Relaxed structures from a DFT study of interstitial O at the coincidence interface of B20 CoSi(001) with bcc Ta(110)

They can include metastable forms and reference structures, such as a clean host or a free molecule. Learned potentials proposed many of the starting structures, and made any amorphous part.

A slab (Co72OSi72Ta60, net moment 0.6 μB), relaxed in r2SCAN with the first 39 atoms held:
205
Lattice="8.7644 0 0 -4.3822 13.1466 0 0 0 33.8" pbc="T T F"
Ta 6.814 1.23 13.277
Ta -1.591 9.248 13.339
Ta 3.39 11.872 13.288
Ta 4.036 1.223 13.378
Ta 3.067 3.836 13.383
Ta 2.211 6.533 13.435
Ta 4.35 9.303 13.417
Ta 0.177 3.867 13.487
Ta -0.606 6.578 13.462
Ta 0.454 11.748 13.495
Ta -2.513 11.923 13.483
Ta 1.081 1.313 13.595
Ta 1.364 9.167 13.582
Ta 6.048 3.891 13.677
Ta 5.11 6.6 13.748
Si 2.817 10.682 15.446
Co 3.883 13.135 15.395
Si 2.891 2.192 15.513
Si 7.485 2.252 15.464
Co -0.564 8.584 15.537
Si -1.36 10.786 15.483
Co -0.665 13.049 15.486
Co -0.596 4.449 15.643
Co 3.928 4.419 15.566
Co 3.657 8.494 15.574
Si -1.608 6.481 15.715
Si 2.978 6.429 15.796
Si -2.849 8.643 15.81
Si 1.626 13.064 15.751
Co 5.139 2.089 16.113
Si 1.641 4.307 16.11
Co 5.041 10.828 16.141
Si -2.804 13.02 16.169
Si 1.542 8.58 16.307
Co 0.722 10.879 16.324
Co 0.769 2.182 16.38
Si 5.997 4.259 16.387
Co 0.708 6.452 16.391
Co 5.092 6.525 16.558
Ta -0.846 2.618 6.53
Ta 2.088 2.629 6.533
Ta 5 2.623 6.531
Ta 1.207 5.245 6.548
Ta 0.322 7.849 6.54
Ta -2.589 7.856 6.545
Ta 3.244 7.857 6.549
Ta -3.473 10.48 6.512
Ta -0.552 10.477 6.516
Ta 2.38 10.5 6.518
Ta -4.352 13.118 6.504
Ta -1.419 13.131 6.51
Ta 1.497 13.141 6.5
Ta -1.716 5.246 6.554
Ta 4.13 5.24 6.558
Ta 1.063 1.302 8.744
Ta 6.898 1.306 8.749
Ta -2.45 11.814 8.743
Ta 0.468 11.802 8.738
Ta 3.978 1.299 8.764
Ta 0.182 3.928 8.794
Ta 3.11 3.935 8.812
Ta 6.023 3.94 8.811
Ta -0.698 6.549 8.825
Ta 5.152 6.55 8.82
Ta 2.227 6.555 8.811
Ta -1.571 9.176 8.78
Ta 1.354 9.173 8.77
Ta 4.276 9.166 8.78
Ta 3.396 11.804 8.752
Ta 1.461 13.112 11.041
Ta 0.066 0.011 11.067
Ta -0.854 2.618 11.086
Ta 2.064 2.586 11.112
Ta 5.007 2.639 11.148
Ta 1.203 5.245 11.127
Ta 3.254 7.87 11.148
Ta -3.452 10.501 11.089
Ta -0.535 10.509 11.072
Ta 2.36 10.469 11.108
Ta -1.434 13.107 11.076
Ta -1.719 5.216 11.205
Ta 4.151 5.276 11.195
Ta 6.152 7.824 11.152
Ta 0.334 7.882 11.151
Co 7.271 1.152 17.547
Co 2.925 1.187 17.607
Co -1.519 9.894 17.591
Co 2.902 9.937 17.633
Si 3.776 12.168 17.578
Si -0.596 3.413 17.743
Si 3.826 3.376 17.693
Si -0.619 7.78 17.745
Si -0.611 12.158 17.662
Co 2.9 5.479 17.78
Co -1.491 5.572 17.794
Si 3.768 7.795 17.814
Si 5.157 1.189 18.397
Si 5.132 9.98 18.429
Si 0.763 1.191 18.46
Si 0.743 9.975 18.483
Co -2.762 12.103 18.498
Co 1.661 12.099 18.536
Co 1.665 3.324 18.592
Co 6.013 3.324 18.581
Si 0.757 5.584 18.553
Si 5.144 5.582 18.622
Co 1.616 7.736 18.612
Co 6.027 7.739 18.662
Co -0.544 13.028 19.796
Co 3.816 13.031 19.777
Si 2.97 2.006 19.885
Si 7.337 2.007 19.87
Co 3.826 4.237 19.879
Co -0.546 4.252 19.883
Si 2.942 6.411 19.945
Co -0.569 8.681 19.862
Co 3.834 8.681 19.88
Si -1.445 10.803 19.861
Si 2.956 10.806 19.881
Si -1.421 6.424 19.965
Co 0.709 2.056 20.74
Si 1.592 4.203 20.734
Si 5.977 4.198 20.738
Si 1.573 8.615 20.732
Co 0.703 10.853 20.745
Co 5.093 10.86 20.747
Si -2.795 12.98 20.671
Si 1.585 12.985 20.682
Co 5.101 2.061 20.751
Co 0.714 6.463 20.799
Co 5.084 6.467 20.805
Si -2.804 8.626 20.75
Co 2.906 1.143 22.025
Co 7.288 1.147 22.026
Co -1.473 9.942 22.046
Co 2.895 9.938 22.039
Si -0.601 3.382 22.098
Si 3.78 3.382 22.101
Co -1.481 5.535 22.067
Co 2.902 5.533 22.066
Si -0.606 7.795 22.115
Si 3.77 7.791 22.113
Si -0.608 12.165 22.077
Si 3.771 12.167 22.078
Si 0.765 1.197 22.888
Si 5.149 1.198 22.894
Si 0.767 5.586 22.921
Si 5.148 5.588 22.925
Si 0.76 9.986 22.916
Si 5.142 9.986 22.9
Co -2.751 12.118 22.946
Co 1.632 3.34 22.961
Co 6.017 3.343 22.965
Co 1.631 7.741 22.973
Co 6.019 7.745 22.978
Co 1.627 12.113 22.96
Co -0.546 4.274 24.24
Co 3.837 4.271 24.241
Co 3.839 8.668 24.235
Co -0.55 13.034 24.236
Co 3.828 13.04 24.233
Si 2.947 2.029 24.294
Si 7.328 2.029 24.295
Si -1.434 6.421 24.317
Si 2.947 6.418 24.314
Co -0.532 8.672 24.258
Si -1.435 10.798 24.31
Si 2.935 10.804 24.31
Co 0.696 2.056 25.121
Co 5.08 2.062 25.121
Si 1.583 4.207 25.118
Si 5.964 4.215 25.12
Co 0.7 6.439 25.137
Co 5.081 6.443 25.133
Si -2.805 8.598 25.131
Si 1.595 8.588 25.126
Co 5.078 10.826 25.125
Si -2.811 12.981 25.105
Si 1.573 12.974 25.134
Co 0.702 10.822 25.218
Co 2.936 1.134 26.402
Co 7.312 1.135 26.399
Co -1.44 5.507 26.412
Co 2.942 5.501 26.407
Co -1.453 9.885 26.416
Co 2.939 9.896 26.401
Si -0.623 12.158 26.565
Si 3.791 12.155 26.611
Si -0.565 3.364 26.673
Si 3.82 3.367 26.675
Si -0.572 7.723 26.705
Si 3.816 7.746 26.684
Co 1.623 3.298 27.242
Co 6.01 3.32 27.243
Co 1.631 7.651 27.24
Co -2.795 12.07 27.248
Si 0.788 1.141 27.287
Si 5.173 1.181 27.295
Si 0.797 5.493 27.289
Si 5.179 5.513 27.291
Co 5.998 7.678 27.251
Si 5.166 9.875 27.286
Si 0.746 9.772 27.388
Co 1.619 12.127 27.367
O 0.929 10.843 28.591

A slab (Co72OSi72Ta60, net moment 0.2 μB), relaxed in r2SCAN with the first 39 atoms held:
205
Lattice="8.7644 0 0 -4.3822 13.1466 0 0 0 33.8" pbc="T T F"
Ta 6.814 1.23 13.277
Ta -1.591 9.248 13.339
Ta 3.39 11.872 13.288
Ta 4.036 1.223 13.378
Ta 3.067 3.836 13.383
Ta 2.211 6.533 13.435
Ta 4.35 9.303 13.417
Ta 0.177 3.867 13.487
Ta -0.606 6.578 13.462
Ta 0.454 11.748 13.495
Ta -2.513 11.923 13.483
Ta 1.081 1.313 13.595
Ta 1.364 9.167 13.582
Ta 6.048 3.891 13.677
Ta 5.11 6.6 13.748
Si 2.817 10.682 15.446
Co 3.883 13.135 15.395
Si 2.891 2.192 15.513
Si 7.485 2.252 15.464
Co -0.564 8.584 15.537
Si -1.36 10.786 15.483
Co -0.665 13.049 15.486
Co -0.596 4.449 15.643
Co 3.928 4.419 15.566
Co 3.657 8.494 15.574
Si -1.608 6.481 15.715
Si 2.978 6.429 15.796
Si -2.849 8.643 15.81
Si 1.626 13.064 15.751
Co 5.139 2.089 16.113
Si 1.641 4.307 16.11
Co 5.041 10.828 16.141
Si -2.804 13.02 16.169
Si 1.542 8.58 16.307
Co 0.722 10.879 16.324
Co 0.769 2.182 16.38
Si 5.997 4.259 16.387
Co 0.708 6.452 16.391
Co 5.092 6.525 16.558
Ta -0.846 2.618 6.53
Ta 2.088 2.629 6.533
Ta 5 2.623 6.531
Ta 1.207 5.245 6.548
Ta 0.322 7.849 6.54
Ta -2.589 7.856 6.545
Ta 3.244 7.857 6.549
Ta -3.473 10.48 6.513
Ta -0.552 10.478 6.516
Ta 2.38 10.5 6.518
Ta -4.352 13.118 6.504
Ta -1.419 13.131 6.51
Ta 1.497 13.141 6.5
Ta -1.716 5.246 6.554
Ta 4.13 5.241 6.557
Ta 1.063 1.302 8.744
Ta 6.898 1.306 8.749
Ta -2.45 11.814 8.743
Ta 0.468 11.802 8.738
Ta 3.978 1.3 8.765
Ta 0.182 3.928 8.794
Ta 3.11 3.935 8.812
Ta 6.023 3.94 8.811
Ta -0.698 6.549 8.825
Ta 5.152 6.55 8.819
Ta 2.227 6.555 8.81
Ta -1.571 9.176 8.78
Ta 1.354 9.173 8.77
Ta 4.276 9.166 8.78
Ta 3.396 11.804 8.752
Ta 1.461 13.112 11.041
Ta 0.066 0.011 11.067
Ta -0.854 2.618 11.086
Ta 2.064 2.586 11.112
Ta 5.007 2.639 11.148
Ta 1.203 5.245 11.127
Ta 3.254 7.87 11.148
Ta -3.452 10.501 11.089
Ta -0.535 10.509 11.072
Ta 2.36 10.469 11.108
Ta -1.434 13.107 11.076
Ta -1.719 5.216 11.205
Ta 4.151 5.276 11.194
Ta 6.152 7.824 11.152
Ta 0.335 7.882 11.151
Co 7.272 1.153 17.547
Co 2.925 1.188 17.606
Co -1.519 9.893 17.591
Co 2.903 9.936 17.632
Si 3.777 12.169 17.576
Si -0.594 3.414 17.743
Si 3.826 3.377 17.693
Si -0.619 7.779 17.745
Si -0.611 12.158 17.66
Co 2.901 5.479 17.781
Co -1.49 5.572 17.795
Si 3.767 7.794 17.815
Si 5.159 1.19 18.396
Si 5.133 9.978 18.428
Si 0.765 1.193 18.459
Si 0.743 9.973 18.483
Co -2.761 12.103 18.495
Co 1.662 12.099 18.532
Co 1.665 3.325 18.594
Co 6.015 3.326 18.582
Si 0.758 5.584 18.554
Si 5.145 5.582 18.623
Co 1.616 7.733 18.613
Co 6.027 7.737 18.663
Co -0.544 13.03 19.791
Co 3.817 13.031 19.774
Si 2.972 2.008 19.884
Si 7.34 2.009 19.869
Co 3.828 4.237 19.881
Co -0.544 4.253 19.885
Si 2.943 6.41 19.948
Co -0.568 8.678 19.863
Co 3.834 8.678 19.88
Si -1.445 10.802 19.857
Si 2.957 10.804 19.878
Si -1.419 6.423 19.968
Co 0.711 2.059 20.741
Co 5.104 2.064 20.75
Si 1.594 4.205 20.738
Si 5.98 4.199 20.741
Si 1.573 8.61 20.733
Co 0.703 10.85 20.74
Co 5.094 10.859 20.744
Si -2.793 12.981 20.665
Si 1.587 12.987 20.676
Co 0.716 6.462 20.806
Co 5.084 6.466 20.808
Si -2.806 8.623 20.75
Co 2.905 1.145 22.023
Co 7.288 1.149 22.024
Co -1.478 9.94 22.041
Co 2.896 9.932 22.033
Si -0.596 3.386 22.105
Si 3.783 3.383 22.102
Co -1.477 5.535 22.072
Co 2.901 5.534 22.073
Si -0.606 7.792 22.119
Si 3.768 7.788 22.118
Si -0.606 12.167 22.067
Si 3.773 12.167 22.069
Si 0.769 1.201 22.886
Si 5.153 1.202 22.89
Si 0.766 5.591 22.939
Si 5.154 5.588 22.928
Si 0.761 9.98 22.904
Si 5.137 9.984 22.898
Co -2.75 12.12 22.938
Co 1.633 12.116 22.943
Co 1.634 3.343 22.965
Co 6.023 3.345 22.973
Co 1.627 7.737 22.993
Co 6.018 7.743 22.978
Co 3.851 4.267 24.24
Co 3.828 8.668 24.246
Co -0.542 13.041 24.219
Co 3.832 13.044 24.215
Si 2.953 2.027 24.295
Si 7.333 2.03 24.302
Co -0.54 4.279 24.259
Si -1.43 6.421 24.331
Si 2.949 6.41 24.319
Co -0.531 8.669 24.258
Si -1.437 10.813 24.288
Si 2.932 10.801 24.302
Co 0.701 2.047 25.119
Co 5.09 2.058 25.119
Si 1.586 4.197 25.122
Si 5.98 4.218 25.138
Co 5.093 6.435 25.137
Si -2.817 8.607 25.122
Co 0.701 10.826 25.14
Co 5.052 10.843 25.113
Si -2.805 12.974 25.104
Si 1.581 12.981 25.109
Co 0.685 6.457 25.191
Si 1.585 8.579 25.165
Co -1.485 9.93 26.348
Co 2.945 1.121 26.391
Co 7.324 1.126 26.402
Co 2.954 5.473 26.391
Co 2.908 9.901 26.42
Co -1.416 5.529 26.458
Si 3.827 7.756 26.629
Si -0.56 3.347 26.677
Si 3.828 3.343 26.667
Si -0.571 12.141 26.675
Si 3.81 12.13 26.674
Si -0.612 7.793 26.788
Co 1.636 3.259 27.233
Co -2.766 12.069 27.229
Si 0.8 1.112 27.282
Si 5.175 1.142 27.283
Co 6.013 3.303 27.252
Si 0.823 5.418 27.311
Si 5.178 5.501 27.295
Co 1.743 7.535 27.309
Co 5.969 7.686 27.255
Si 5.162 9.911 27.285
Si 0.783 10.042 27.348
Co 1.627 12.11 27.265
O 0.315 8.579 28.133
